Relaxed crystal structures

Cu2TiAl (Fm-3m), relaxed in PBE:
{"group": "Fm-3m", "cell": {"a": 6.034}, "sites": [["Cu", "8c", 0.25, 0.25, 0.25], ["Ti", "4a", 0, 0, 0], ["Al", "4b", 0.5, 0.5, 0.5]]}

Fe2TiSi (Fm-3m), relaxed in PBE:
{"group": "Fm-3m", "cell": {"a": 5.689}, "sites": [["Fe", "8c", 0.25, 0.25, 0.25], ["Ti", "4a", 0, 0, 0], ["Si", "4b", 0.5, 0.5, 0.5]]}

Fe2VSi (Fm-3m), relaxed in PBE:
{"group": "Fm-3m", "cell": {"a": 5.634}, "sites": [["Fe", "8c", 0.25, 0.25, 0.25], ["V", "4a", 0, 0, 0], ["Si", "4b", 0.5, 0.5, 0.5]]}

Os2BeSi (Fm-3m), relaxed in PBE:
{"group": "Fm-3m", "cell": {"a": 5.765}, "sites": [["Os", "8c", 0.25, 0.25, 0.25], ["Be", "4a", 0, 0, 0], ["Si", "4b", 0.5, 0.5, 0.5]]}

TaOsBe2 (Fm-3m), relaxed in PBE:
{"group": "Fm-3m", "cell": {"a": 5.766}, "sites": [["Be", "8c", 0.25, 0.25, 0.25], ["Ta", "4a", 0, 0, 0], ["Os", "4b", 0.5, 0.5, 0.5]]}

TaOs2Be (Fm-3m), relaxed in PBE:
{"group": "Fm-3m", "cell": {"a": 6.093}, "sites": [["Os", "8c", 0.25, 0.25, 0.25], ["Ta", "4a", 0, 0, 0], ["Be", "4b", 0.5, 0.5, 0.5]]}

Ru2BeSi (Fm-3m), relaxed in PBE:
{"group": "Fm-3m", "cell": {"a": 5.723}, "sites": [["Ru", "8c", 0.25, 0.25, 0.25], ["Be", "4a", 0, 0, 0], ["Si", "4b", 0.5, 0.5, 0.5]]}

TaCo2Be (Fm-3m), relaxed in PBE:
{"group": "Fm-3m", "cell": {"a": 5.747}, "sites": [["Co", "8c", 0.25, 0.25, 0.25], ["Ta", "4a", 0, 0, 0], ["Be", "4b", 0.5, 0.5, 0.5]]}

OsIrBe2 (Fm-3m), relaxed in PBE:
{"group": "Fm-3m", "cell": {"a": 5.601}, "sites": [["Be", "8c", 0.25, 0.25, 0.25], ["Ir", "4a", 0, 0, 0], ["Os", "4b", 0.5, 0.5, 0.5]]}

OsPtBe2 (Fm-3m), relaxed in PBE:
{"group": "Fm-3m", "cell": {"a": 5.639}, "sites": [["Be", "8c", 0.25, 0.25, 0.25], ["Pt", "4a", 0, 0, 0], ["Os", "4b", 0.5, 0.5, 0.5]]}
